Relaxed structures from a DFT study of an O vacancy in amorphous In-Zn oxide (In:Zn = 1:1)

They can include metastable forms and reference structures, such as a clean host or a free molecule. Learned potentials proposed many of the starting structures, and made any amorphous part.

A periodic cell (In36O89Zn36, charge +2), relaxed in r2SCAN:
161
Lattice="12.8171 0 0 0 12.8171 0 0 0 12.8171" pbc="T T T"
O 0.009 0.998 0.163
In 8.035 2.374 0.167
In 1.886 2.13 0.291
O 11.322 5.988 0.283
O 1.304 6.103 0.265
O 12.618 8.962 0.42
O 4.601 10.633 0.526
O 3.952 2.614 0.559
O 9.878 3.255 0.619
Zn 7.872 7.146 0.626
O 7.314 9.072 0.842
In 6.392 11.848 0.816
Zn 11.151 10.132 0.883
In 5.492 4.671 0.99
Zn 12.735 7.11 1.117
O 1.271 11.247 1.169
Zn 2.499 4.899 1.371
O 2.985 8.218 1.397
In 5.093 8.605 1.355
Zn 1.484 9.357 1.354
In 3.228 12.024 1.429
O 6.329 6.513 1.584
Zn 9.517 12.799 1.624
O 1.09 3.606 1.667
In 10.113 4.893 1.74
O 11.197 11.868 1.893
O 6.518 2.999 1.968
In 0.199 0.113 2.208
O 9.154 6.796 2.17
O 7.985 11.599 2.177
O 5.103 12.806 2.231
O 2.199 0.911 2.285
In 4.632 2.112 2.447
O 4.042 4.579 2.602
O 10.254 9.387 2.592
In 8.064 9.549 2.724
O 8.808 1.369 2.923
O 0.105 7.774 2.948
O 5.765 9.565 3.115
Zn 7.457 6.079 3.199
In 10.889 7.503 3.334
O 8.566 4.48 3.368
O 11.422 4.985 3.395
O 12.23 1.594 3.558
Zn 7.59 2.8 3.592
In 0.303 3.65 3.582
O 3.211 11.451 3.721
In 11.105 10.91 3.813
Zn 5.13 11.392 3.795
Zn 7.975 12.72 3.932
Zn 10.362 1.507 4.105
Zn 1.564 7.395 4.14
O 0.207 11.7 4.072
Zn 2.82 0.575 4.264
O 3.962 2.1 4.334
O 1.737 5.373 4.511
In 4.011 5.439 4.459
O 6.111 6.437 4.526
O 3.523 7.514 4.645
Zn 5.454 8.297 4.561
O 8.06 8.958 4.671
Zn 1.764 10.678 4.675
O 9.85 12.383 4.656
In 9.869 4.896 4.995
O 6.557 11.996 4.987
Zn 0.037 0.572 5.247
O 10.268 6.909 5.178
O 6.943 2.082 5.368
O 10.164 2.877 5.512
O 1.329 9.002 5.522
O 0.377 3.144 5.63
O 11.025 9.88 5.605
Zn 5.058 2.549 5.829
Zn 7.104 10.298 5.778
O 1.822 0.349 5.867
O 4.827 4.502 6.224
O 5.433 9.371 6.218
In 9.39 8.485 6.292
O 8.27 4.795 6.41
In 1.188 4.881 6.515
In 6.595 5.941 6.525
In 3.19 8.227 6.633
Zn 6.773 0.207 6.7
In 10.136 11.914 6.723
O 11.719 0.514 6.85
In 8.365 2.756 6.806
In 12.536 9.337 6.927
O 8.631 10.441 7.021
In 11.671 2.702 7.089
O 8.672 0.609 7.269
O 4.348 1.401 7.254
O 2.235 6.481 7.449
O 7.792 7.556 7.428
In 2.252 1.477 7.536
O 4.941 6.918 7.476
O 3.109 10.024 7.636
O 12.283 4.817 7.762
O 10.928 8.126 7.76
Zn 6.046 8.543 7.847
O 2.312 3.701 7.977
Zn 4.617 11.013 8.051
In 3.909 5.157 8.163
O 11.522 10.97 8.236
O 6.244 11.849 8.182
O 10.005 2.97 8.344
O 0.31 1.988 8.533
O 7.133 2.501 8.599
O 0.807 8.705 8.558
Zn 5.197 2.038 8.799
Zn 7.854 10.862 8.773
In 11.795 6.606 8.9
O 1.889 12.664 8.98
In 12.524 12.743 9.025
In 9.038 1.358 9.319
Zn 10.742 9.536 9.343
Zn 1.842 7.189 9.422
In 1.954 10.321 9.396
In 8.348 7.272 9.486
In 0.741 3.746 9.578
O 4.798 3.823 9.621
O 6.801 5.924 9.712
O 6.021 8.774 9.722
O 8.81 9.376 9.692
O 9.999 5.952 9.841
Zn 10.166 4.049 10.003
O 3.84 11.055 10.05
O 8.394 12.339 10.026
O 0.533 5.833 10.126
O 3.504 6.247 10.089
In 6.945 3.944 10.162
O 10.986 0.664 10.307
Zn 5.308 7.015 10.314
O 4.985 0.968 10.413
Zn 3.24 0.068 10.464
O 11.506 8.164 10.518
Zn 6.584 12.692 10.645
O 0.357 11.075 10.672
O 8.752 2.897 10.845
O 11.843 3.648 11.027
O 2.046 8.636 10.953
Zn 3.539 4.368 11.062
O 1.887 3.38 11.329
Zn 0.139 9.128 11.323
In 4.945 9.88 11.256
Zn 9.901 12.174 11.339
Zn 10.494 6.947 11.653
O 8.606 7.46 11.73
O 6.709 10.971 11.658
In 8.277 9.572 11.757
Zn 0.045 5.074 12.007
Zn 5.143 1.958 12.07
In 11.149 2.006 12.147
O 4.924 7.979 12.108
O 6.425 3.637 12.169
O 10.036 10.514 12.206
Zn 0.877 12.106 12.181
O 2.638 0.22 12.299
In 2.914 7.212 12.263
O 6.683 0.803 12.551
O 9.536 0.744 12.701
O 3.854 5.339 12.72

A periodic cell (In36O89Zn36, charge +2), relaxed in HSE06:
161
Lattice="12.8171 0 0 0 12.8171 0 0 0 12.8171" pbc="T T T"
In 8.046 2.395 0.128
O 0.007 1.017 0.175
In 1.883 2.14 0.305
O 11.334 5.982 0.28
O 1.32 6.117 0.269
O 12.621 8.966 0.43
O 4.609 10.659 0.514
O 3.945 2.608 0.57
O 9.87 3.276 0.602
Zn 7.895 7.153 0.634
O 7.326 9.072 0.849
In 6.39 11.86 0.814
Zn 11.145 10.137 0.891
In 5.488 4.671 0.991
Zn 12.743 7.108 1.133
O 1.286 11.268 1.155
In 5.101 8.632 1.328
Zn 1.52 9.384 1.27
Zn 2.504 4.907 1.379
O 3.008 8.243 1.364
In 3.229 12.049 1.415
O 6.348 6.492 1.561
Zn 9.525 12.812 1.624
O 1.108 3.601 1.698
In 10.139 4.886 1.746
O 11.202 11.873 1.911
O 6.509 3.003 1.971
In 0.2 0.107 2.214
O 9.184 6.775 2.163
O 7.979 11.604 2.161
O 5.095 12.81 2.212
O 2.183 0.902 2.28
In 4.648 2.111 2.439
O 4.049 4.609 2.608
O 10.233 9.408 2.597
In 8.046 9.57 2.727
O 8.825 1.358 2.949
O 0.042 7.704 2.982
O 5.761 9.552 3.098
Zn 7.445 6.057 3.181
O 8.562 4.474 3.365
O 11.406 4.896 3.41
In 10.838 7.54 3.353
O 12.238 1.575 3.571
Zn 7.598 2.788 3.586
In 0.294 3.624 3.595
O 3.214 11.452 3.713
In 11.107 10.908 3.824
Zn 5.132 11.386 3.779
Zn 7.999 12.697 3.931
Zn 10.372 1.505 4.133
O 0.205 11.687 4.072
Zn 1.514 7.377 4.185
Zn 2.823 0.572 4.256
O 3.985 2.08 4.311
O 1.736 5.372 4.546
In 3.995 5.45 4.461
O 6.109 6.437 4.519
Zn 5.435 8.293 4.553
O 3.511 7.511 4.66
O 8.078 8.975 4.662
Zn 1.766 10.668 4.657
O 9.868 12.366 4.678
In 9.855 4.877 4.983
O 6.57 11.976 4.967
O 10.225 6.886 5.164
Zn 0.041 0.55 5.259
O 6.941 2.068 5.391
O 10.157 2.876 5.534
O 1.327 9.001 5.53
O 0.365 3.154 5.639
O 11.044 9.824 5.577
Zn 5.042 2.553 5.825
Zn 7.106 10.288 5.791
O 1.829 0.376 5.865
O 4.803 4.509 6.206
O 5.438 9.352 6.213
In 9.39 8.477 6.288
O 8.248 4.779 6.391
In 1.183 4.875 6.531
In 6.591 5.933 6.498
In 3.188 8.211 6.636
Zn 6.79 0.211 6.669
In 10.135 11.922 6.738
In 8.362 2.758 6.815
O 11.717 0.517 6.86
In 12.532 9.325 6.925
O 8.656 10.435 7.021
In 11.671 2.705 7.093
O 8.683 0.615 7.28
O 4.316 1.445 7.274
O 7.808 7.534 7.433
In 2.239 1.481 7.541
O 2.239 6.48 7.451
O 4.958 6.882 7.478
O 10.934 8.109 7.746
O 3.125 9.972 7.673
O 12.277 4.824 7.757
Zn 6.057 8.504 7.832
O 2.297 3.712 7.993
Zn 4.623 10.989 8.064
O 6.252 11.828 8.125
In 3.9 5.153 8.158
O 11.522 10.971 8.22
O 10.007 2.968 8.343
O 0.308 1.996 8.533
O 7.136 2.518 8.606
O 0.796 8.72 8.558
Zn 5.201 2.043 8.81
Zn 7.859 10.875 8.768
In 11.78 6.594 8.897
O 1.874 12.67 8.975
In 12.522 12.744 9.015
In 9.042 1.371 9.316
Zn 10.734 9.517 9.317
Zn 1.829 7.185 9.425
In 1.954 10.305 9.405
In 8.354 7.273 9.492
In 0.735 3.74 9.588
O 4.799 3.84 9.618
O 5.984 8.799 9.698
O 8.8 9.373 9.697
O 6.822 5.94 9.775
O 9.995 5.954 9.837
Zn 10.169 4.047 10.003
O 8.392 12.364 10.022
O 0.516 5.822 10.114
O 3.502 6.252 10.085
O 3.828 11.053 10.057
In 6.93 3.956 10.162
O 10.993 0.667 10.3
Zn 5.305 7.032 10.305
O 4.992 0.967 10.423
Zn 3.241 0.067 10.46
O 11.503 8.158 10.506
O 0.374 11.076 10.672
Zn 6.601 12.71 10.68
O 8.735 2.907 10.831
O 11.841 3.64 11.029
O 2.035 8.621 10.958
Zn 3.524 4.388 11.057
In 4.962 9.897 11.245
O 1.875 3.392 11.341
Zn 0.128 9.126 11.319
Zn 9.894 12.193 11.34
Zn 10.498 6.944 11.652
O 8.621 7.481 11.732
O 6.723 10.969 11.667
In 8.292 9.576 11.764
Zn 0.056 5.09 12.003
Zn 5.15 1.961 12.082
O 4.922 8.008 12.1
In 11.158 2.012 12.151
O 6.422 3.635 12.168
O 10.029 10.534 12.214
Zn 0.879 12.132 12.175
O 2.635 0.246 12.294
In 2.929 7.212 12.26
O 6.699 0.811 12.566
O 9.549 0.768 12.703
O 3.865 5.345 12.718

A periodic cell (In36O89Zn36, charge +2), relaxed in r2SCAN:
161
Lattice="12.8171 0 0 0 12.8171 0 0 0 12.8171" pbc="T T T"
O 0.006 0.99 0.156
In 8.044 2.392 0.185
In 1.885 2.116 0.275
O 11.321 5.987 0.262
O 1.295 6.106 0.282
O 12.61 8.956 0.42
O 3.946 2.599 0.542
O 4.603 10.63 0.517
O 9.888 3.273 0.642
Zn 7.93 7.167 0.664
O 7.311 9.08 0.83
In 6.389 11.852 0.812
Zn 11.146 10.137 0.878
In 5.512 4.687 0.997
Zn 12.701 7.099 1.144
O 1.263 11.24 1.155
In 5.099 8.592 1.346
Zn 1.479 9.348 1.341
Zn 2.504 4.888 1.365
O 2.985 8.22 1.396
In 3.225 12.014 1.412
O 6.35 6.526 1.585
Zn 9.514 12.793 1.614
O 1.11 3.584 1.664
In 10.145 4.932 1.76
O 11.199 11.879 1.904
O 6.518 2.981 1.96
In 0.205 0.097 2.208
O 9.187 6.825 2.22
O 7.977 11.611 2.178
O 5.095 12.805 2.222
O 2.199 0.895 2.279
In 4.622 2.116 2.436
O 10.213 9.43 2.541
O 4.058 4.559 2.596
In 8.047 9.557 2.719
O 8.822 1.345 2.949
O 0.092 7.745 2.961
O 5.764 9.561 3.104
Zn 7.499 6.102 3.212
O 8.555 4.46 3.338
O 11.436 4.869 3.417
In 10.897 7.681 3.51
O 12.245 1.563 3.571
Zn 7.587 2.785 3.585
In 0.324 3.613 3.58
O 3.211 11.44 3.706
In 11.1 10.908 3.819
Zn 5.131 11.382 3.781
Zn 7.971 12.71 3.941
Zn 10.381 1.494 4.102
Zn 1.584 7.377 4.117
O 0.203 11.681 4.101
Zn 2.823 0.558 4.253
O 3.955 2.09 4.327
In 4.029 5.433 4.447
O 1.761 5.355 4.504
O 6.127 6.428 4.523
O 3.547 7.502 4.624
Zn 5.488 8.294 4.56
O 8.042 8.951 4.669
Zn 1.773 10.652 4.653
O 9.858 12.341 4.7
In 9.869 4.817 4.959
O 6.552 11.984 4.983
O 10.175 6.808 5.191
Zn 0.055 0.569 5.261
O 11.135 9.416 5.271
O 6.933 2.063 5.367
O 10.156 2.82 5.536
O 1.371 8.975 5.502
O 0.392 3.12 5.637
Zn 5.05 2.56 5.812
Zn 7.124 10.308 5.8
O 1.842 0.346 5.87
O 4.828 4.497 6.221
O 5.452 9.363 6.219
In 9.369 8.427 6.283
O 8.258 4.766 6.394
In 1.209 4.86 6.504
In 6.601 5.927 6.52
In 3.205 8.201 6.613
Zn 6.67 0.244 6.684
In 8.349 2.75 6.819
In 12.528 9.273 6.846
In 10.085 12.026 6.781
O 11.723 0.535 6.865
O 8.715 10.428 6.99
In 11.68 2.718 7.104
O 4.403 1.373 7.246
O 8.606 0.625 7.298
O 2.245 6.463 7.443
O 7.783 7.543 7.44
In 2.281 1.47 7.534
O 4.946 6.907 7.47
O 3.111 9.988 7.633
O 10.917 8.112 7.74
O 12.308 4.811 7.766
Zn 6.042 8.53 7.854
O 2.336 3.681 7.971
Zn 4.621 10.972 8.047
O 11.541 10.936 8.103
O 6.26 11.791 8.127
In 3.917 5.153 8.169
O 10.005 2.971 8.353
O 0.329 1.984 8.535
O 0.782 8.678 8.52
O 7.134 2.515 8.626
Zn 7.869 10.853 8.747
Zn 5.2 2.046 8.81
In 11.805 6.609 8.894
O 1.901 12.65 8.96
In 12.537 12.734 9.001
In 9.03 1.379 9.347
Zn 10.751 9.529 9.277
Zn 1.842 7.183 9.407
In 1.94 10.294 9.37
In 8.347 7.278 9.497
In 0.752 3.743 9.578
O 4.801 3.822 9.632
O 6.801 5.932 9.728
O 6.034 8.767 9.728
O 8.822 9.385 9.678
O 10.004 5.959 9.833
Zn 10.177 4.059 10.007
O 3.831 11.032 10.034
O 8.401 12.337 10.011
O 0.537 5.831 10.126
O 3.502 6.246 10.089
In 6.95 3.957 10.178
O 10.992 0.653 10.283
Zn 5.306 7.014 10.33
O 4.993 0.952 10.41
Zn 3.248 0.046 10.452
O 11.498 8.178 10.494
O 0.337 11.077 10.635
Zn 6.604 12.698 10.658
O 8.763 2.914 10.864
O 2.024 8.63 10.938
O 11.851 3.645 11.026
Zn 3.545 4.37 11.074
O 1.893 3.382 11.327
Zn 0.124 9.126 11.322
In 4.95 9.882 11.252
Zn 9.915 12.181 11.329
Zn 10.501 6.96 11.642
O 8.615 7.471 11.735
In 8.284 9.58 11.748
O 6.711 10.976 11.653
Zn 0.048 5.081 12.005
Zn 5.154 1.955 12.066
O 4.904 7.981 12.101
In 11.149 2.022 12.162
O 6.426 3.642 12.177
O 10.035 10.531 12.204
Zn 0.862 12.1 12.161
O 2.627 0.203 12.28
In 2.897 7.212 12.263
O 6.701 0.81 12.549
O 9.542 0.753 12.696
O 3.86 5.345 12.728

A periodic cell (In36O89Zn36, charge +2), relaxed in HSE06:
161
Lattice="12.8171 0 0 0 12.8171 0 0 0 12.8171" pbc="T T T"
O 0.003 1.008 0.17
In 8.05 2.41 0.15
In 1.881 2.126 0.294
O 11.333 5.98 0.262
O 1.314 6.117 0.279
O 12.615 8.96 0.425
O 4.611 10.655 0.506
O 3.94 2.592 0.557
O 9.877 3.289 0.625
Zn 7.946 7.17 0.666
O 7.323 9.078 0.836
In 6.389 11.861 0.811
Zn 11.14 10.137 0.884
In 5.508 4.687 0.997
Zn 12.714 7.099 1.149
O 1.28 11.258 1.143
In 5.108 8.616 1.319
Zn 1.514 9.373 1.262
Zn 2.511 4.894 1.37
O 3.008 8.242 1.36
In 3.228 12.04 1.402
O 6.366 6.507 1.562
Zn 9.526 12.803 1.613
O 1.127 3.583 1.695
In 10.162 4.921 1.764
O 11.206 11.876 1.918
O 6.516 2.987 1.961
In 0.205 0.091 2.215
O 9.21 6.803 2.21
O 7.976 11.608 2.158
O 5.09 12.808 2.204
O 2.182 0.887 2.275
In 4.644 2.115 2.429
O 4.067 4.586 2.601
O 10.202 9.439 2.552
In 8.037 9.57 2.72
O 8.838 1.335 2.969
O 0.038 7.676 2.989
O 5.761 9.546 3.087
Zn 7.487 6.081 3.193
O 8.554 4.455 3.343
O 11.415 4.801 3.424
In 10.858 7.687 3.508
O 12.252 1.548 3.582
Zn 7.598 2.772 3.581
In 0.314 3.594 3.593
O 3.216 11.443 3.703
In 11.105 10.897 3.827
Zn 5.134 11.375 3.765
Zn 8.004 12.679 3.933
Zn 10.389 1.496 4.128
O 0.2 11.669 4.098
Zn 2.829 0.56 4.248
Zn 1.536 7.36 4.162
O 3.984 2.073 4.304
O 1.757 5.354 4.539
In 4.011 5.439 4.451
O 6.123 6.426 4.515
Zn 5.464 8.286 4.549
O 3.532 7.497 4.642
Zn 1.776 10.65 4.645
O 8.064 8.966 4.658
O 9.881 12.326 4.714
In 9.854 4.813 4.956
O 6.571 11.963 4.958
O 10.146 6.802 5.175
Zn 0.055 0.548 5.27
O 11.138 9.416 5.28
O 6.933 2.051 5.396
O 1.365 8.98 5.514
O 10.149 2.83 5.553
O 0.377 3.135 5.645
Zn 5.035 2.557 5.817
Zn 7.122 10.293 5.808
O 1.844 0.374 5.866
O 4.805 4.502 6.204
O 5.454 9.339 6.211
In 9.369 8.423 6.279
O 8.237 4.755 6.38
In 1.199 4.859 6.522
In 6.594 5.919 6.494
Zn 6.723 0.237 6.647
In 3.202 8.19 6.619
In 8.348 2.754 6.829
In 10.094 12.021 6.788
O 11.722 0.536 6.876
In 12.523 9.267 6.851
O 8.729 10.424 6.992
In 11.678 2.72 7.107
O 8.635 0.63 7.305
O 4.347 1.425 7.272
O 2.248 6.465 7.444
O 7.799 7.521 7.443
In 2.256 1.478 7.538
O 4.961 6.871 7.474
O 10.922 8.097 7.727
O 3.131 9.941 7.67
O 12.294 4.821 7.755
Zn 6.052 8.493 7.837
O 2.313 3.698 7.989
O 11.54 10.937 8.099
Zn 4.626 10.96 8.064
O 6.268 11.776 8.066
In 3.905 5.148 8.162
O 10.007 2.97 8.352
O 0.322 1.994 8.537
O 0.774 8.696 8.522
O 7.138 2.525 8.63
Zn 7.872 10.867 8.745
Zn 5.204 2.048 8.82
In 11.787 6.595 8.889
O 1.882 12.657 8.957
In 12.534 12.736 8.995
In 9.037 1.389 9.344
Zn 10.742 9.51 9.259
Zn 1.827 7.179 9.409
In 1.941 10.283 9.38
In 8.354 7.276 9.501
In 0.745 3.736 9.589
O 4.801 3.839 9.626
O 5.996 8.794 9.703
O 8.81 9.38 9.683
O 6.821 5.945 9.787
O 9.999 5.958 9.829
Zn 10.177 4.054 10.009
O 3.821 11.035 10.043
O 8.395 12.361 10.009
O 0.517 5.819 10.112
O 3.499 6.25 10.085
In 6.934 3.965 10.176
O 10.997 0.653 10.277
Zn 5.302 7.03 10.315
O 4.998 0.953 10.422
Zn 3.245 0.05 10.45
O 11.498 8.168 10.483
O 0.355 11.077 10.639
Zn 6.618 12.716 10.693
O 8.743 2.921 10.85
O 2.018 8.616 10.941
O 11.847 3.635 11.03
Zn 3.53 4.388 11.067
In 4.964 9.898 11.242
O 1.881 3.391 11.34
Zn 0.117 9.123 11.315
Zn 9.905 12.197 11.331
Zn 10.505 6.953 11.641
O 8.629 7.489 11.736
O 6.724 10.972 11.663
In 8.296 9.581 11.754
Zn 0.057 5.092 12.002
Zn 5.159 1.958 12.08
O 4.905 8.008 12.091
In 11.157 2.026 12.168
O 6.422 3.639 12.175
O 10.027 10.546 12.21
Zn 0.866 12.123 12.159
O 2.625 0.229 12.279
In 2.915 7.211 12.256
O 6.713 0.816 12.566
O 9.553 0.774 12.698
O 3.871 5.349 12.725

A periodic cell (In36O89Zn36, charge +2), relaxed in r2SCAN:
161
Lattice="12.8171 0 0 0 12.8171 0 0 0 12.8171" pbc="T T T"
O 0.061 0.974 0.123
In 8.055 2.396 0.159
O 1.297 6.089 0.153
In 1.967 2.08 0.287
O 11.303 5.941 0.331
O 12.619 8.987 0.322
O 4.624 10.632 0.475
O 4.012 2.62 0.572
Zn 7.912 7.134 0.578
O 9.915 3.244 0.65
O 7.334 9.07 0.784
Zn 11.163 10.151 0.834
In 6.416 11.832 0.771
In 5.512 4.706 0.966
Zn 12.742 7.145 0.983
O 1.293 11.237 1.15
Zn 2.529 4.948 1.306
O 2.98 8.204 1.307
In 5.095 8.584 1.285
Zn 1.462 9.335 1.343
In 3.252 12.009 1.407
O 0.967 3.692 1.451
O 6.37 6.528 1.567
Zn 9.516 12.809 1.602
In 10.087 4.857 1.845
O 11.207 11.89 1.838
O 6.601 3.084 1.975
O 9.162 6.807 2.134
O 8.001 11.6 2.143
In 0.214 0.118 2.166
O 2.204 0.941 2.239
O 5.136 12.796 2.188
In 4.773 2.091 2.418
O 4.022 4.629 2.545
O 10.271 9.409 2.545
In 8.073 9.543 2.671
O 0.158 7.824 2.83
O 8.808 1.4 2.879
O 5.758 9.563 3.041
Zn 7.536 6.101 3.222
In 10.937 7.509 3.233
O 11.499 5.042 3.416
O 12.248 1.653 3.474
In 0.34 3.682 3.531
O 8.687 4.542 3.522
Zn 7.687 2.882 3.62
O 3.229 11.485 3.67
In 11.107 10.949 3.763
Zn 5.147 11.378 3.751
Zn 7.988 12.743 3.888
O 0.207 11.752 4.027
Zn 10.378 1.544 4.054
Zn 1.59 7.414 4.051
Zn 2.861 0.615 4.219
O 4.017 2.124 4.27
O 1.719 5.352 4.412
In 4.017 5.449 4.422
O 6.138 6.435 4.502
Zn 5.498 8.295 4.497
O 3.531 7.519 4.572
O 8.007 9.019 4.63
O 9.864 12.433 4.609
Zn 1.772 10.752 4.654
O 6.554 12.045 4.935
O 10.226 7.045 5.066
Zn 0.082 0.645 5.189
In 10.125 4.994 5.221
O 6.975 2.121 5.368
O 1.333 9.043 5.435
O 10.183 2.872 5.484
O 0.49 3.051 5.593
O 11.018 9.987 5.583
O 1.863 0.333 5.815
Zn 5.078 2.566 5.798
Zn 7.069 10.356 5.755
O 5.413 9.375 6.147
O 4.841 4.516 6.173
In 9.359 8.564 6.225
In 1.099 4.924 6.439
O 8.354 4.858 6.482
In 6.629 5.95 6.504
In 3.195 8.28 6.548
Zn 6.839 0.258 6.645
In 10.169 11.944 6.68
O 11.78 0.524 6.814
In 8.409 2.811 6.792
O 11.826 5.06 6.94
In 12.538 9.385 6.856
In 11.687 2.707 7.023
O 8.617 10.501 6.969
O 8.728 0.659 7.239
O 4.326 1.463 7.225
O 2.246 6.497 7.281
O 4.955 6.923 7.449
O 7.8 7.595 7.397
In 2.227 1.543 7.458
O 3.124 10.087 7.553
O 10.897 8.195 7.672
Zn 6.046 8.565 7.78
O 2.243 3.747 7.921
Zn 4.625 11.074 7.987
In 3.869 5.167 8.075
O 6.264 11.885 8.098
O 11.513 10.997 8.223
O 10.085 3.004 8.366
O 0.848 8.762 8.436
O 0.27 2.068 8.529
O 7.175 2.519 8.586
In 11.625 6.503 8.602
Zn 7.863 10.891 8.736
Zn 5.227 2.054 8.755
O 1.895 12.751 8.94
In 12.539 12.76 8.993
In 9.075 1.389 9.291
Zn 1.753 7.166 9.276
Zn 10.758 9.515 9.3
In 1.979 10.324 9.33
O 4.827 3.855 9.538
O 0.453 5.708 9.538
In 8.339 7.292 9.465
In 0.831 3.675 9.715
O 6.797 5.953 9.71
O 6.017 8.795 9.656
O 8.814 9.393 9.651
O 9.975 5.905 9.775
O 3.447 6.243 10.011
O 3.85 11.077 9.995
O 8.404 12.373 9.981
In 6.973 3.972 10.133
Zn 10.234 4.026 10.075
Zn 5.26 7.037 10.2
O 11.007 0.673 10.295
Zn 3.257 0.096 10.408
O 5.012 0.99 10.377
O 11.532 8.086 10.403
O 0.397 11.081 10.616
Zn 6.616 12.729 10.639
O 8.78 2.913 10.85
O 2.008 8.593 10.831
Zn 3.634 4.391 11.009
O 11.925 3.627 11.15
Zn 0.117 9.112 11.214
In 4.976 9.905 11.197
O 2.047 3.299 11.329
Zn 9.901 12.17 11.286
Zn 10.584 6.862 11.577
O 6.746 10.982 11.61
O 8.688 7.45 11.696
In 8.313 9.559 11.721
Zn 5.161 1.977 12.033
O 4.915 7.994 12.027
O 6.434 3.648 12.139
O 10.072 10.513 12.139
Zn 0.926 12.07 12.147
In 11.161 1.939 12.165
In 2.905 7.221 12.157
O 2.69 0.192 12.27
O 6.695 0.822 12.547
Zn -0.001 4.674 12.577
O 9.522 0.73 12.67
O 3.887 5.367 12.661

A periodic cell (In36O89Zn36, charge +2), relaxed in HSE06:
161
Lattice="12.8171 0 0 0 12.8171 0 0 0 12.8171" pbc="T T T"
O 0.055 0.993 0.134
In 8.063 2.413 0.123
O 1.315 6.104 0.166
In 1.961 2.092 0.295
O 11.316 5.941 0.336
O 12.629 8.99 0.342
O 4.631 10.657 0.466
O 4.004 2.615 0.577
O 9.9 3.263 0.637
Zn 7.931 7.139 0.581
O 7.348 9.069 0.79
Zn 11.161 10.154 0.846
In 6.416 11.845 0.765
In 5.51 4.704 0.964
Zn 12.756 7.144 1.019
O 1.311 11.265 1.132
Zn 1.518 9.375 1.235
Zn 2.536 4.953 1.309
O 3.006 8.226 1.274
In 5.107 8.61 1.258
In 3.256 12.041 1.392
O 0.976 3.692 1.472
O 6.388 6.506 1.544
Zn 9.522 0.002 1.602
In 10.103 4.852 1.849
O 11.212 11.895 1.856
O 6.592 3.081 1.971
O 9.183 6.791 2.13
O 7.991 11.606 2.128
In 0.215 0.12 2.169
O 2.191 0.939 2.23
O 5.131 12.803 2.168
In 4.784 2.09 2.405
O 4.032 4.654 2.547
O 10.255 9.428 2.557
In 8.059 9.566 2.673
O 8.823 1.389 2.901
O 0.087 7.75 2.88
O 5.756 9.549 3.026
Zn 7.522 6.081 3.201
In 10.882 7.535 3.254
O 11.476 4.966 3.433
O 12.256 1.639 3.485
In 0.33 3.668 3.543
O 8.681 4.537 3.51
Zn 7.691 2.871 3.611
Zn 5.15 11.375 3.733
O 3.232 11.487 3.655
In 11.111 10.95 3.773
Zn 8.006 12.725 3.891
O 0.208 11.744 4.022
Zn 10.388 1.541 4.075
Zn 1.539 7.39 4.095
Zn 2.864 0.611 4.213
O 4.038 2.106 4.246
O 1.713 5.34 4.435
In 4 5.454 4.42
O 6.134 6.436 4.495
Zn 5.471 8.287 4.488
O 3.512 7.51 4.586
O 8.034 9.036 4.62
Zn 1.771 10.733 4.618
O 9.879 12.419 4.626
O 6.564 12.025 4.923
O 10.191 7.021 5.069
Zn 0.086 0.632 5.2
In 10.1 4.975 5.202
O 6.975 2.11 5.384
O 1.33 9.045 5.446
O 10.172 2.871 5.503
O 0.473 3.061 5.598
O 11.034 9.966 5.576
O 1.87 0.366 5.816
Zn 5.066 2.568 5.788
Zn 7.07 10.342 5.761
O 4.817 4.521 6.15
O 5.416 9.352 6.14
In 9.361 8.559 6.225
O 8.33 4.837 6.461
In 1.094 4.915 6.451
In 6.627 5.941 6.476
Zn 6.848 0.252 6.631
In 3.186 8.263 6.551
In 10.172 11.942 6.689
O 11.775 0.527 6.822
In 8.402 2.803 6.798
O 11.834 5.059 6.948
In 12.536 9.382 6.86
In 11.682 2.713 7.024
O 8.635 10.494 6.971
O 8.736 0.657 7.249
O 4.308 1.503 7.239
O 2.252 6.49 7.28
O 7.817 7.573 7.402
In 2.221 1.553 7.463
O 4.979 6.88 7.454
O 3.146 10.021 7.606
O 10.904 8.183 7.661
Zn 6.056 8.524 7.764
O 2.235 3.752 7.928
Zn 4.631 11.042 8.023
In 3.864 5.159 8.065
O 6.268 11.864 8.068
O 11.516 11.002 8.215
O 10.084 3.002 8.364
O 0.834 8.765 8.438
O 0.262 2.085 8.525
O 7.179 2.532 8.594
In 11.618 6.495 8.592
Zn 7.871 10.901 8.734
Zn 5.231 2.061 8.766
O 1.88 12.775 8.937
In 12.539 12.768 8.979
In 9.079 1.399 9.288
Zn 1.741 7.154 9.278
Zn 10.752 9.501 9.281
In 1.979 10.289 9.352
O 4.829 3.873 9.535
O 0.436 5.695 9.523
In 8.352 7.288 9.47
O 5.973 8.823 9.629
In 0.82 3.674 9.718
O 8.805 9.387 9.659
O 9.98 5.91 9.768
O 6.822 5.968 9.774
O 3.448 6.248 10.005
O 3.831 11.073 10.013
O 8.406 12.395 9.979
In 6.96 3.982 10.131
Zn 10.232 4.028 10.073
Zn 5.262 7.051 10.186
O 11.018 0.678 10.29
Zn 3.253 0.099 10.403
O 5.016 0.989 10.385
O 11.529 8.091 10.401
O 0.418 11.079 10.615
Zn 6.628 12.741 10.659
O 8.766 2.922 10.836
O 1.997 8.574 10.842
Zn 3.617 4.408 11.001
O 11.922 3.627 11.157
Zn 0.108 9.109 11.222
In 4.992 9.919 11.189
O 2.027 3.319 11.337
Zn 9.897 12.189 11.289
Zn 10.593 6.864 11.579
O 6.76 10.978 11.618
O 8.703 7.469 11.697
In 8.33 9.562 11.729
Zn 5.168 1.978 12.042
O 4.916 8.02 12.019
O 6.433 3.646 12.135
Zn 0.927 12.102 12.136
In 11.168 1.948 12.165
In 2.921 7.215 12.152
O 10.064 10.534 12.154
O 2.687 0.222 12.265
O 6.711 0.828 12.554
Zn 0.012 4.689 12.584
O 9.536 0.754 12.674
O 3.899 5.37 12.658
